Relaxed surfaces of Cu2V2O7 (Fdd2)

Miller indices refer to the conventional cell with roughly a = 20.7 Å, b = 8.4 Å, c = 6.4 Å. A slab's termination, or an adsorbate's site, needn't be the most stable one. Unless it was free, the lattice is the bulk crystal's, which may come from another functional.

A (310) slab (16 Cu, 56 O and 16 V atoms), relaxed in r2SCAN with the first 36 atoms held:
88
Lattice="6.3714 0 0 0 16.4762 0 0 0 26.9268" pbc="T T F"
V 4.876 4.481 11.643
O 3.026 11.03 11.618
O 4.618 2.843 11.682
O 5.05 7.961 11.799
Cu 1.568 5.168 12.012
O 3.457 5.341 11.957
O 1.391 7.108 12.005
Cu 3.161 7.869 11.955
O 6.169 14.557 12.632
O 2.215 1.515 12.687
O 6.169 4.949 12.743
V 0.097 8.075 12.707
O 0.622 9.753 12.687
V 0.097 11.431 12.668
Cu 3.161 11.637 13.42
O 1.391 12.399 13.37
O 3.457 14.165 13.418
Cu 1.568 14.338 13.363
O 5.05 11.545 13.576
O 4.618 0.187 13.693
V 4.876 15.025 13.732
O 3.026 8.476 13.757
V 1.69 1.12 14.319
O 6.211 7.669 14.295
O 1.433 15.958 14.359
O 1.864 4.599 14.475
O 0.271 1.979 14.633
Cu 6.347 4.507 14.631
Cu 4.754 1.807 14.688
O 4.577 3.746 14.681
V 3.283 8.07 15.344
O 2.984 11.196 15.309
O 2.984 1.588 15.419
V 3.283 4.713 15.383
O 3.808 6.392 15.364
O 5.401 14.63 15.364
O 0.173 5.084 7.436
Cu 1.929 5.64 7.525
O 3.668 5.026 7.583
O 1.914 7.604 7.656
O 5.085 7.24 8.164
V 5.135 5.556 8.26
O 2.694 15.327 8.535
V 1.941 8.576 8.987
O 2.038 10.471 9.008
O 4.704 10.443 9.488
Cu 0.185 10.656 9.653
O 3.482 13.003 9.735
Cu 5.044 7.983 9.848
O 0.468 8.508 9.803
V 3.178 14.824 9.949
O 2.923 1.447 10.048
O 5.286 5.044 9.993
O 3.142 7.94 10.047
V 3.348 11.311 10.005
O 4.637 15.75 10.459
O 0.215 1.007 10.664
Cu 4.676 1.216 10.689
O 1.411 3.564 10.995
Cu 0.085 15.517 10.964
V 1.67 1.914 11.054
O 6.288 11.903 11.075
O 1.888 15.048 11.058
Cu 0.107 8.79 15.837
O 4.59 9.037 16.015
Cu 4.707 10.974 16.099
O 1.864 8.294 16.196
O 0.221 10.651 16.263
O 6.333 4.954 16.477
V 1.743 11.555 16.577
O 1.448 13.247 16.605
O 5.069 0.913 16.886
O 3.008 4.21 16.945
O 4.686 12.607 17.049
V 4.896 14.234 17.004
Cu 3.257 0.565 17.066
O 3.4 15.065 17.41
Cu 1.535 14.839 17.464
O 1.494 0.228 17.667
O 2.359 11.054 17.953
O 6.163 14.747 18.018
V 6.297 1.106 18.091
V 0.057 4.577 18.106
O 0.316 2.828 18.208
Cu 3.17 5.057 18.595
O 4.963 5.016 18.872
O 1.395 5.326 18.869
O 5.703 0.663 19.486

A (210) slab (16 Cu, 56 O and 16 V atoms, net moment 1.7 μB), relaxed in r2SCAN with the first 39 atoms held:
88
Lattice="6.3714 0 0 -3.1857 13.3849 0 0 0 28.4252" pbc="T T F"
O -1.321 8.693 12.053
O 1.433 4.213 12.169
Cu 3.161 8.634 12.224
V 0.097 12.267 12.211
Cu 4.754 1.869 12.311
O 0.271 1.711 12.399
O 1.391 7.898 12.425
V 1.69 2.616 12.535
V 4.876 5.252 12.596
O 0.622 10.626 12.566
O 3.457 6.157 12.732
O 1.391 13.355 12.706
Cu 1.568 5.999 12.82
V 0.097 8.986 12.92
Cu 3.161 12.619 12.907
O 4.618 3.655 12.962
O -1.321 12.56 13.078
O -0.202 5.93 13.58
O 3.026 9.589 13.868
O 2.215 2.555 14.213
O -0.16 8.906 14.557
O 2.984 12.564 14.845
O 1.864 5.934 15.347
O 4.618 1.454 15.463
Cu -0.024 5.875 15.519
V 3.283 9.508 15.505
Cu -1.617 12.495 15.605
O 4.577 5.139 15.72
O 0.271 12.337 15.693
V 1.69 13.242 15.83
V 1.69 2.493 15.89
O 3.808 7.868 15.86
O 0.271 3.399 16.026
O -1.795 10.596 16
Cu 4.754 3.24 16.114
V 3.283 6.227 16.215
Cu -0.024 9.86 16.201
O 1.433 0.896 16.256
O 1.864 9.801 16.372
O 5.877 1.832 7.41
O -0.29 4.623 8.336
O 4.551 6.9 8.681
Cu 1.514 4.581 8.827
V -0.009 1.661 8.903
O 1.582 6.475 8.859
O 1.954 11.017 8.944
O 3.404 4.335 8.99
V 1.798 8.087 9.089
O 0.258 8.892 9.123
O -2.737 13.301 9.112
O 1.443 2.699 9.214
V 4.831 5.322 9.19
O -1.7 10.547 9.256
Cu -1.661 8.626 9.404
Cu 0.165 10.835 9.441
V 3.352 11.666 9.647
Cu 3.252 2.491 9.747
O 5.054 2.068 9.951
O 2.979 8.486 10.295
O -0.126 12.353 10.553
O -1.038 5.366 10.889
O 3.114 11.67 11.285
O 2.952 1.868 11.574
O 2.952 3.213 16.873
O -0.05 6.792 17.145
O 2.168 13.167 17.513
O 3.041 6.112 17.856
O -0.139 9.964 18.144
O 5.096 2.979 18.467
Cu 3.295 2.615 18.708
V 0.184 6.754 18.791
Cu 1.576 9.814 18.943
Cu 3.354 7.609 19.027
O -1.736 12.184 18.974
O 3.463 9.536 19.123
O 1.475 7.885 19.21
V 1.721 13.169 19.209
O 1.533 2.373 19.335
O 0.514 5.08 19.279
V -1.416 10.509 19.29
O 3.413 0.701 19.417
Cu 1.554 0.515 19.498
O -1.247 7.26 19.485
V 0.005 3.396 19.555
O 1.555 11.596 19.639
O 6.188 0.561 20.034
O -0.827 10.309 20.751
O -0.549 3.287 21.028
